Relaxed structures: Fm-3m TiN(100) on P63/mmc Hf2S(0001)

8 cells of TiN(100) on 7 of Hf2S(0001), with [01-1] along [1-100]; the film is strained by −1.6% and −2.6% in the plane and +0.9% along its normal. The learned potential PET-MAD placed the film on the substrate, for up to three pairs of terminations. DFT then relaxed up to 6 Å on each side of the interface, with the rest of the substrate held and the rest of the film rigid, and the same atoms of each slab alone.

The interface (28 Hf, 48 N, 14 S and 48 Ti atoms), relaxed in r2SCAN+rVV10:
138
Lattice="0 5.8296 0 -11.7801 -2.9148 0 0 0 36" pbc="T T F"
S -10.099 -0.004 6.567
S -6.733 -0.004 6.567
S -3.368 -0.004 6.567
S -8.416 2.911 6.567
S -5.051 2.911 6.567
S -1.685 2.911 6.567
S -0.002 5.826 6.567
Hf -8.414 -0.974 8.102
Hf -5.048 -0.974 8.102
Hf -10.097 1.94 8.102
Hf -6.731 1.94 8.102
Hf -3.365 1.941 8.102
Hf 0.001 1.941 8.102
Hf -1.682 4.855 8.102
Hf -10.097 -1.944 10.511
Hf -8.415 0.971 10.511
Hf -5.049 0.971 10.511
Hf -1.683 0.971 10.511
Hf -6.732 3.886 10.511
Hf -3.366 3.886 10.511
Hf 0 3.886 10.511
S -10.098 -0.005 12.246
S -6.741 -0.006 12.256
S -3.377 0.002 12.267
S -0.012 0.01 12.271
S -8.403 2.924 12.271
S -5.039 2.916 12.267
S -1.675 2.91 12.256
Hf -10.097 -1.943 14.013
Hf -11.752 0.973 13.99
Hf -8.444 0.972 13.99
Hf -5.1 0.968 14.007
Hf -1.736 0.982 14.035
Hf -6.679 3.896 14.034
Hf -3.316 3.883 14.006
Hf -8.35 -0.957 16.37
Hf -4.728 -0.912 16.447
Hf -10.099 2.044 16.442
Hf -6.936 2.014 16.425
Hf -3.691 2.004 16.447
Hf -0.058 1.958 16.368
Hf -1.484 4.93 16.425
N -10.102 -0.936 18.488
N -7.198 -0.933 18.594
N -1.226 1.983 18.593
N -4.254 -0.938 18.681
N -10.102 1.979 18.659
N -7.137 1.977 18.663
N -4.169 1.977 18.681
N -1.286 4.892 18.663
Ti -11.579 -2.409 18.845
Ti -11.573 0.535 18.846
Ti -8.632 0.535 18.845
Ti -5.691 0.525 18.836
Ti -2.732 0.509 18.828
Ti -8.624 3.42 18.844
Ti -5.691 3.424 18.827
Ti -2.732 3.44 18.837
N -11.572 -2.397 20.877
Ti -10.102 -0.942 20.881
Ti -7.166 -0.938 20.858
Ti -4.226 -0.939 20.851
N -11.572 0.523 20.872
N -8.632 0.522 20.871
N -5.685 0.519 20.864
N -2.74 0.518 20.864
Ti -10.102 1.977 20.87
Ti -7.153 1.98 20.867
Ti -4.198 1.976 20.85
Ti -1.258 1.977 20.861
N -8.632 3.433 20.878
N -5.684 3.433 20.865
N -2.739 3.434 20.865
Ti -1.271 4.895 20.867
Ti -11.579 -2.396 22.959
N -10.102 -0.938 23.006
N -7.155 -0.939 23.005
N -4.211 -0.939 23.005
Ti -11.579 0.519 22.959
Ti -8.624 0.52 22.959
Ti -5.679 0.519 22.967
Ti -2.743 0.517 22.967
N -10.102 1.977 23.01
N -7.155 1.976 23.008
N -4.213 1.976 23.005
N -1.269 1.976 23.005
Ti -8.626 3.434 22.96
Ti -5.682 3.432 22.969
Ti -2.745 3.434 22.968
N -1.268 4.891 23.008
N -11.574 -2.396 25.105
Ti -10.102 -0.937 25.138
Ti -7.157 -0.937 25.138
Ti -4.212 -0.937 25.138
N -11.574 0.519 25.105
N -8.629 0.519 25.105
N -5.684 0.519 25.105
N -2.739 0.519 25.105
Ti -10.102 1.978 25.138
Ti -7.157 1.978 25.138
Ti -4.212 1.978 25.138
Ti -1.267 1.978 25.138
N -8.629 3.434 25.105
N -5.684 3.434 25.105
N -2.739 3.434 25.105
Ti -1.267 4.893 25.138
Ti -11.577 -2.396 27.227
N -10.103 -0.939 27.25
N -7.158 -0.939 27.25
N -4.213 -0.939 27.25
Ti -11.577 0.518 27.227
Ti -8.632 0.518 27.227
Ti -5.687 0.518 27.227
Ti -2.742 0.518 27.227
N -10.103 1.976 27.25
N -7.158 1.976 27.25
N -4.213 1.976 27.25
N -1.268 1.976 27.25
Ti -8.632 3.433 27.227
Ti -5.687 3.433 27.227
Ti -2.742 3.433 27.227
N -1.268 4.891 27.25
Ti -10.102 -0.939 29.251
Ti -7.157 -0.939 29.251
Ti -4.212 -0.939 29.251
Ti -10.102 1.975 29.251
Ti -7.157 1.975 29.251
Ti -4.212 1.975 29.251
Ti -1.267 1.975 29.251
Ti -1.267 4.89 29.251
N -11.574 -2.395 29.459
N -11.574 0.52 29.459
N -8.629 0.52 29.459
N -5.684 0.52 29.459
N -2.739 0.52 29.459
N -8.629 3.434 29.459
N -5.684 3.435 29.459
N -2.739 3.434 29.459

The strained slab of Fm-3m TiN(100) alone (48 N and 48 Ti atoms), relaxed in r2SCAN+rVV10:
96
Lattice="0 5.8296 0 -11.7801 -2.9148 0 0 0 24" pbc="T T F"
N -10.101 -0.877 6.62
N -7.156 -0.877 6.62
N -4.211 -0.877 6.62
N -10.101 2.038 6.62
N -7.156 2.038 6.62
N -4.211 2.038 6.62
N -1.266 2.038 6.62
N -1.266 4.953 6.62
Ti -11.574 -2.334 6.811
Ti -11.574 0.58 6.81
Ti -8.629 0.581 6.811
Ti -5.684 0.58 6.81
Ti -2.739 0.581 6.81
Ti -8.629 3.495 6.81
Ti -5.684 3.495 6.81
Ti -2.739 3.495 6.81
N -11.574 -2.334 8.794
Ti -10.101 -0.877 8.839
Ti -7.156 -0.877 8.839
Ti -4.211 -0.876 8.839
N -11.574 0.581 8.794
N -8.629 0.581 8.794
N -5.684 0.581 8.794
N -2.738 0.581 8.794
Ti -10.101 2.038 8.839
Ti -7.156 2.038 8.84
Ti -4.211 2.038 8.839
Ti -1.266 2.038 8.839
N -8.629 3.496 8.794
N -5.683 3.495 8.794
N -2.739 3.495 8.794
Ti -1.266 4.953 8.84
Ti -11.573 -2.334 10.891
Ti -11.573 0.581 10.891
Ti -8.628 0.581 10.891
Ti -5.683 0.581 10.891
Ti -2.738 0.581 10.89
Ti -8.628 3.496 10.89
Ti -5.683 3.496 10.891
Ti -2.738 3.496 10.89
N -10.101 -0.877 10.966
N -7.156 -0.876 10.966
N -4.211 -0.877 10.966
N -10.101 2.038 10.966
N -7.155 2.038 10.966
N -4.21 2.038 10.966
N -1.266 2.038 10.966
N -1.266 4.953 10.966
N -11.573 -2.334 13.052
Ti -10.101 -0.876 13.085
Ti -7.156 -0.876 13.085
Ti -4.211 -0.876 13.085
N -11.573 0.58 13.052
N -8.627 0.58 13.052
N -5.683 0.58 13.052
N -2.737 0.58 13.052
Ti -10.101 2.039 13.085
Ti -7.156 2.039 13.085
Ti -4.211 2.039 13.085
Ti -1.266 2.039 13.085
N -8.627 3.495 13.052
N -5.683 3.495 13.052
N -2.737 3.495 13.052
Ti -1.266 4.954 13.085
Ti -11.576 -2.335 15.174
N -10.101 -0.878 15.197
N -7.157 -0.878 15.197
N -4.212 -0.878 15.197
Ti -11.576 0.58 15.174
Ti -8.631 0.58 15.174
Ti -5.686 0.58 15.174
Ti -2.741 0.58 15.174
N -10.101 2.037 15.197
N -7.157 2.037 15.197
N -4.212 2.037 15.197
N -1.266 2.037 15.197
Ti -8.631 3.495 15.174
Ti -5.686 3.495 15.174
Ti -2.741 3.495 15.174
N -1.266 4.952 15.197
Ti -10.101 -0.878 17.198
Ti -7.156 -0.878 17.198
Ti -4.211 -0.878 17.198
Ti -10.101 2.037 17.198
Ti -7.156 2.037 17.198
Ti -4.211 2.037 17.198
Ti -1.266 2.037 17.198
Ti -1.266 4.952 17.198
N -11.573 -2.334 17.406
N -11.573 0.581 17.406
N -8.628 0.581 17.406
N -5.683 0.581 17.406
N -2.738 0.581 17.406
N -8.628 3.496 17.406
N -5.683 3.496 17.406
N -2.738 3.496 17.406

The interface (28 Hf, 48 N, 14 S and 48 Ti atoms), relaxed in r2SCAN+rVV10:
138
Lattice="0 5.8296 0 -11.7801 -2.9148 0 0 0 38.4" pbc="T T F"
Hf -10.097 -1.942 7.655
Hf -8.414 0.972 7.655
Hf -5.048 0.972 7.655
Hf -1.683 0.972 7.655
Hf -6.731 3.887 7.655
Hf -3.365 3.887 7.655
Hf 0 3.887 7.655
Hf -11.777 -0.972 9.959
Hf -8.412 -0.972 9.959
Hf -5.046 -0.972 9.959
Hf -10.095 1.942 9.959
Hf -6.729 1.942 9.959
Hf -3.363 1.942 9.959
Hf -1.68 4.857 9.959
S -10.098 -0.002 11.725
S -6.732 -0.002 11.725
S -3.366 -0.002 11.725
S -8.415 2.913 11.725
S -5.049 2.913 11.725
S -1.683 2.913 11.725
S 0 5.828 11.725
Hf -8.415 -0.962 13.501
Hf -5.048 -0.964 13.499
Hf -10.092 1.938 13.505
Hf -6.733 1.936 13.509
Hf -3.371 1.94 13.503
Hf -0.002 1.945 13.498
Hf -1.68 4.858 13.498
Hf -10.092 -1.94 15.872
Hf -8.417 0.967 15.922
Hf -5.044 0.968 15.915
Hf -1.674 0.973 15.884
Hf -6.733 3.889 15.869
Hf -3.373 3.89 15.873
Hf -0.009 3.887 15.89
S -10.15 -0.019 17.51
S -6.722 -0.026 17.517
S -3.308 -0.015 17.506
S -11.734 2.916 17.501
S -8.401 2.93 17.51
S -5.071 2.928 17.508
S -1.735 2.912 17.501
Ti -11.153 0.017 20.022
Ti -2.415 0.016 20.017
Ti -11.236 2.93 20.014
Ti -8.266 2.932 20.023
Ti -5.295 2.931 20.021
Ti -2.325 2.93 20.013
N -9.725 -1.452 20.084
N -6.784 -1.457 20.093
Ti -8.237 0.02 20.061
Ti -5.34 0.019 20.052
N -9.726 1.487 20.079
N -6.784 1.492 20.086
N -3.841 1.485 20.075
N -0.892 1.474 20.071
N -3.842 4.381 20.08
N -0.894 4.392 20.071
N -11.2 0.02 22.11
N -8.256 0.02 22.111
N -5.311 0.02 22.11
N -2.367 0.02 22.112
N -11.204 2.935 22.125
N -8.258 2.935 22.139
N -5.309 2.935 22.136
N -2.363 2.935 22.121
Ti -9.731 -1.442 22.169
Ti -6.783 -1.446 22.174
Ti -9.732 1.485 22.169
Ti -6.783 1.487 22.175
Ti -3.836 1.484 22.167
Ti -0.893 1.479 22.161
Ti -3.836 4.389 22.166
Ti -0.894 4.395 22.162
Ti -11.2 0.022 24.247
Ti -8.256 0.022 24.245
Ti -5.311 0.022 24.245
Ti -2.368 0.022 24.248
N -9.729 -1.436 24.306
N -6.783 -1.436 24.308
N -9.729 1.479 24.306
N -6.783 1.479 24.308
N -3.837 1.479 24.305
N -0.893 1.479 24.303
Ti -11.204 2.936 24.253
Ti -8.258 2.936 24.26
Ti -5.309 2.936 24.259
Ti -2.363 2.936 24.252
N -3.838 4.394 24.305
N -0.894 4.394 24.303
Ti -9.728 -1.435 26.432
Ti -6.783 -1.435 26.432
N -11.2 0.021 26.399
N -8.255 0.021 26.399
N -5.31 0.021 26.399
N -2.365 0.021 26.399
Ti -9.728 1.48 26.432
Ti -6.783 1.48 26.432
Ti -3.838 1.48 26.432
Ti -0.893 1.48 26.432
N -11.2 2.936 26.399
N -8.255 2.936 26.399
N -5.31 2.936 26.399
N -2.365 2.936 26.399
Ti -3.838 4.395 26.432
Ti -0.893 4.395 26.432
N -9.729 -1.437 28.544
N -6.784 -1.437 28.544
Ti -11.203 0.021 28.521
Ti -8.258 0.021 28.521
Ti -5.313 0.021 28.521
Ti -2.368 0.021 28.521
N -9.729 1.478 28.544
N -6.784 1.478 28.544
N -3.839 1.478 28.544
N -0.894 1.478 28.544
Ti -11.203 2.935 28.521
Ti -8.258 2.935 28.521
Ti -5.313 2.935 28.521
Ti -2.368 2.935 28.521
N -3.839 4.393 28.544
N -0.894 4.393 28.544
Ti -9.728 -1.437 30.546
Ti -6.783 -1.437 30.546
Ti -9.728 1.478 30.546
Ti -6.783 1.478 30.546
Ti -3.838 1.478 30.546
Ti -0.893 1.478 30.546
Ti -3.838 4.393 30.546
Ti -0.893 4.393 30.546
N -11.2 0.022 30.753
N -8.255 0.022 30.753
N -5.31 0.022 30.753
N -2.365 0.022 30.753
N -11.2 2.937 30.753
N -8.255 2.937 30.753
N -5.31 2.937 30.753
N -2.365 2.937 30.753
